Relaxed surfaces of ZnOH2 (Pnma)

Miller indices refer to the conventional cell with roughly a = 10.8 Å, b = 3.2 Å, c = 4.4 Å. A slab's termination, or an adsorbate's site, needn't be the most stable one. Unless it was free, the lattice is the bulk crystal's, which may come from another functional.

A (100) slab (16 H, 8 O and 8 Zn atoms), relaxed in r2SCAN:
32
Lattice="3.1559 0 0 0 4.3915 0 0 0 35.5863" pbc="T T F"
H 0.789 3.498 6.95
H 2.367 0.555 7.748
Zn 0.789 2.485 8.108
O 2.367 1.23 8.447
O 0.789 3.434 9.934
Zn 2.367 0.285 10.278
H 0.789 2.818 10.687
H 2.367 1.308 11.432
H 0.789 3.074 12.696
H 2.367 1.565 13.438
Zn 0.789 4.097 13.85
O 2.367 0.947 14.19
O 0.789 3.143 15.666
Zn 2.367 1.901 16.007
H 0.789 3.76 16.419
H 2.367 0.879 17.161
H 0.789 3.512 18.425
H 2.367 0.631 19.168
Zn 0.789 2.49 19.58
O 2.367 1.249 19.92
O 0.789 3.444 21.396
Zn 2.367 0.294 21.737
H 0.789 2.827 22.148
H 2.367 1.318 22.89
H 0.789 3.084 24.154
H 2.367 1.574 24.899
Zn 0.789 4.106 25.308
O 2.367 0.957 25.652
O 0.789 3.162 27.139
Zn 2.367 1.907 27.479
H 0.789 3.836 27.838
H 2.367 0.894 28.637
